Relaxed structures from a DFT study of Al on Ag's site in Ag (Fm-3m)

They can include metastable forms and reference structures, such as a clean host or a free molecule. Learned potentials proposed many of the starting structures, and made any amorphous part.

A periodic cell (Ag107Al), relaxed in PBEsol:
108
Lattice="0 -12.1608 0 -12.1608 0 0 0 0 -12.1608" pbc="T T T"
Ag -0.004 -12.143 -12.148
Ag -10.157 -10.134 -12.148
Ag -2.012 -10.134 -12.148
Ag -0.004 -8.126 -12.148
Ag -10.157 -12.143 -10.14
Ag -2.012 -12.143 -10.14
Ag -8.099 -10.134 -10.14
Ag -4.07 -10.134 -10.139
Al -0.005 -10.135 -10.14
Ag -10.157 -8.126 -10.139
Ag -6.084 -8.101 -10.139
Ag -2.012 -8.126 -10.14
Ag -8.115 -6.085 -10.139
Ag -4.053 -6.085 -10.14
Ag -0.004 -6.068 -10.14
Ag -10.131 -4.054 -10.14
Ag -6.084 -4.054 -10.14
Ag -2.038 -4.054 -10.14
Ag -8.115 -2.023 -10.14
Ag -4.053 -2.023 -10.14
Ag -0.004 -2.04 -10.14
Ag -6.084 -0.007 -10.14
Ag -8.116 -12.159 -8.115
Ag -4.052 -12.159 -8.114
Ag -0.004 -12.143 -8.132
Ag -10.157 -10.134 -8.132
Ag -6.084 -10.134 -8.106
Ag -2.012 -10.134 -8.132
Ag -8.116 -8.109 -8.115
Ag -4.052 -8.109 -8.115
Ag -0.004 -8.126 -8.132
Ag -10.14 -6.085 -8.115
Ag -6.084 -6.08 -8.114
Ag -2.029 -6.085 -8.115
Ag -8.111 -4.054 -8.114
Ag -4.058 -4.054 -8.114
Ag -0.004 -4.054 -8.106
Ag -10.14 -2.022 -8.115
Ag -6.084 -2.027 -8.114
Ag -2.029 -2.022 -8.115
Ag -10.14 -12.159 -6.091
Ag -2.029 -12.159 -6.091
Ag -8.115 -10.134 -6.09
Ag -4.053 -10.134 -6.09
Ag -0.004 -10.134 -6.074
Ag -10.14 -8.109 -6.091
Ag -6.084 -8.109 -6.086
Ag -2.029 -8.109 -6.091
Ag -8.111 -6.081 -6.086
Ag -4.057 -6.081 -6.086
Ag -0.004 -6.085 -6.09
Ag -10.139 -4.054 -6.086
Ag -6.084 -4.054 -6.086
Ag -2.029 -4.054 -6.085
Ag -8.111 -2.027 -6.086
Ag -4.057 -2.027 -6.086
Ag -0.004 -2.023 -6.09
Ag -6.084 0.001 -6.086
Ag -10.131 -10.134 -4.059
Ag -6.084 -10.134 -4.059
Ag -2.037 -10.134 -4.059
Ag -8.111 -8.109 -4.059
Ag -4.058 -8.109 -4.059
Ag -0.004 -8.101 -4.059
Ag -10.139 -6.08 -4.059
Ag -6.084 -6.081 -4.059
Ag -2.029 -6.08 -4.059
Ag -8.111 -4.054 -4.059
Ag -4.058 -4.054 -4.059
Ag -0.004 -4.054 -4.059
Ag -10.139 -2.027 -4.059
Ag -6.084 -2.027 -4.059
Ag -2.029 -2.027 -4.059
Ag -8.111 0.001 -4.059
Ag -4.058 0.001 -4.059
Ag -0.004 -0.007 -4.059
Ag -10.14 -12.159 -2.027
Ag -2.029 -12.159 -2.027
Ag -8.115 -10.134 -2.028
Ag -4.053 -10.134 -2.028
Ag -0.004 -10.134 -2.045
Ag -10.14 -8.109 -2.027
Ag -6.084 -8.109 -2.033
Ag -2.029 -8.109 -2.028
Ag -8.111 -6.081 -2.032
Ag -4.057 -6.081 -2.032
Ag -0.004 -6.085 -2.028
Ag -10.139 -4.054 -2.033
Ag -6.084 -4.054 -2.032
Ag -2.029 -4.054 -2.033
Ag -8.111 -2.027 -2.032
Ag -4.057 -2.027 -2.032
Ag -0.004 -2.023 -2.028
Ag -6.084 0.001 -2.033
Ag -8.116 -12.159 -0.004
Ag -4.053 -12.159 -0.004
Ag -6.084 -10.134 -0.012
Ag -8.116 -8.11 -0.004
Ag -4.052 -8.109 -0.004
Ag -10.14 -6.086 -0.004
Ag -6.084 -6.08 -0.004
Ag -2.029 -6.085 -0.004
Ag -8.11 -4.054 -0.004
Ag -4.058 -4.054 -0.004
Ag -0.004 -4.054 -0.013
Ag -10.14 -2.022 -0.004
Ag -6.084 -2.027 -0.004
Ag -2.029 -2.022 -0.004
